Relaxed point defects in Ta5Mo4Fe (P4/mmm)

Each is one defect in a periodic cell, named by the atoms that it adds and removes. Nearby atoms may have rearranged, and its site needn't be the most stable one. Unless it was free, the lattice is the bulk crystal's, which may come from another functional.

Y in place of one Ta atom (Fe16Mo64Ta79Y), relaxed in r2SCAN:
160
Lattice="6.3975 6.3975 0 6.3975 -6.3975 0 0 0 -31.739" pbc="T T T"
Mo 4.798 -4.798 -30.144
Mo 1.599 -1.599 -30.144
Mo 4.799 -1.598 -30.142
Mo 7.996 -1.598 -30.142
Mo 1.599 1.599 -30.144
Mo 4.799 1.598 -30.142
Mo 7.996 1.598 -30.142
Mo 4.798 4.798 -30.144
Ta 3.199 -3.199 -28.523
Ta 6.397 -3.196 -28.522
Ta 0 0 -28.524
Ta 3.201 0 -28.522
Ta 6.397 0 -28.521
Ta 9.594 0 -28.522
Ta 3.199 3.199 -28.523
Ta 6.397 3.196 -28.522
Mo 4.77 -4.77 -26.926
Mo 1.627 -1.627 -26.926
Mo 4.805 -1.592 -26.901
Mo 7.99 -1.592 -26.901
Mo 1.627 1.627 -26.926
Mo 4.805 1.592 -26.901
Mo 7.99 1.592 -26.901
Mo 4.77 4.77 -26.926
Ta 3.199 -3.199 -25.323
Ta 6.397 -3.164 -25.318
Ta 3.233 0 -25.318
Ta 6.397 0 -25.307
Ta 9.561 0 -25.318
Ta 3.199 3.199 -25.323
Ta 6.397 3.164 -25.318
Y 0 0 -25.204
Fe 4.707 -4.707 -23.755
Fe 1.69 -1.69 -23.755
Fe 4.806 -1.592 -23.799
Fe 7.989 -1.592 -23.799
Fe 4.806 1.592 -23.799
Fe 7.989 1.592 -23.799
Fe 1.69 1.69 -23.755
Fe 4.707 4.707 -23.755
Ta 3.199 -3.199 -22.291
Ta 6.397 -3.197 -22.293
Ta 3.201 0 -22.293
Ta 6.397 0 -22.294
Ta 9.594 0 -22.293
Ta 3.199 3.199 -22.291
Ta 6.397 3.197 -22.293
Ta 0 0 -22.206
Mo 4.798 -4.798 -20.695
Mo 1.6 -1.6 -20.695
Mo 4.8 -1.597 -20.711
Mo 7.995 -1.597 -20.711
Mo 1.6 1.6 -20.695
Mo 4.8 1.597 -20.711
Mo 7.995 1.597 -20.711
Mo 4.798 4.798 -20.695
Ta 3.199 -3.199 -19.094
Ta 6.397 -3.196 -19.09
Ta 0 0 -19.075
Ta 3.202 0 -19.09
Ta 6.397 0 -19.095
Ta 9.593 0 -19.09
Ta 3.199 3.199 -19.094
Ta 6.397 3.196 -19.09
Mo 4.797 -4.797 -17.467
Mo 1.6 -1.6 -17.467
Mo 4.799 -1.599 -17.473
Mo 7.996 -1.599 -17.473
Mo 1.6 1.6 -17.467
Mo 4.799 1.599 -17.473
Mo 7.996 1.599 -17.473
Mo 4.797 4.797 -17.467
Ta 3.199 -3.199 -15.861
Ta 6.397 -3.198 -15.858
Ta 0 0 -15.854
Ta 3.2 0 -15.858
Ta 6.397 0 -15.86
Ta 9.595 0 -15.858
Ta 3.199 3.199 -15.861
Ta 6.397 3.198 -15.858
Mo 4.798 -4.798 -14.247
Mo 1.6 -1.6 -14.247
Mo 4.798 -1.599 -14.248
Mo 7.997 -1.599 -14.248
Mo 1.6 1.6 -14.247
Mo 4.798 1.599 -14.248
Mo 7.997 1.599 -14.248
Mo 4.798 4.798 -14.247
Ta 3.199 -3.199 -12.628
Ta 6.397 -3.198 -12.628
Ta 0 0 -12.626
Ta 3.199 0 -12.628
Ta 6.397 0 -12.628
Ta 9.596 0 -12.628
Ta 3.199 3.199 -12.628
Ta 6.397 3.198 -12.628
Mo 4.798 -4.798 -11.014
Mo 1.599 -1.599 -11.014
Mo 4.798 -1.599 -11.014
Mo 7.997 -1.599 -11.014
Mo 1.599 1.599 -11.014
Mo 4.798 1.599 -11.014
Mo 7.997 1.599 -11.014
Mo 4.798 4.798 -11.014
Ta 3.199 -3.199 -9.44
Ta 6.397 -3.199 -9.44
Ta 0 0 -9.44
Ta 3.199 0 -9.44
Ta 6.397 0 -9.439
Ta 9.596 0 -9.44
Ta 3.199 3.199 -9.44
Ta 6.397 3.199 -9.44
Fe 4.798 -4.798 -7.937
Fe 1.599 -1.599 -7.937
Fe 4.798 -1.599 -7.938
Fe 7.997 -1.599 -7.938
Fe 1.599 1.599 -7.937
Fe 4.798 1.599 -7.938
Fe 7.997 1.599 -7.938
Fe 4.798 4.798 -7.937
Ta 3.199 -3.199 -6.437
Ta 6.397 -3.199 -6.435
Ta 0 0 -6.436
Ta 3.198 0 -6.435
Ta 6.397 0 -6.434
Ta 9.596 0 -6.435
Ta 3.199 3.199 -6.437
Ta 6.397 3.199 -6.435
Mo 4.798 -4.798 -4.861
Mo 1.599 -1.599 -4.861
Mo 4.798 -1.599 -4.862
Mo 7.997 -1.599 -4.862
Mo 1.599 1.599 -4.861
Mo 4.798 1.599 -4.862
Mo 7.997 1.599 -4.862
Mo 4.798 4.798 -4.861
Ta 3.199 -3.199 -3.25
Ta 6.397 -3.199 -3.247
Ta 0 0 -3.247
Ta 3.199 0 -3.247
Ta 6.397 0 -3.247
Ta 9.596 0 -3.247
Ta 3.199 3.199 -3.25
Ta 6.397 3.199 -3.247
Mo 4.798 -4.798 -1.627
Mo 1.599 -1.599 -1.627
Mo 4.798 -1.6 -1.629
Mo 7.997 -1.6 -1.629
Mo 1.599 1.599 -1.627
Mo 4.798 1.6 -1.629
Mo 7.997 1.6 -1.629
Mo 4.798 4.798 -1.627
Ta 3.199 -3.199 -0.019
Ta 6.397 -3.198 -0.017
Ta 0 0 -0.011
Ta 3.2 0 -0.017
Ta 6.397 0 -0.016
Ta 9.595 0 -0.017
Ta 3.199 3.199 -0.019
Ta 6.397 3.198 -0.017
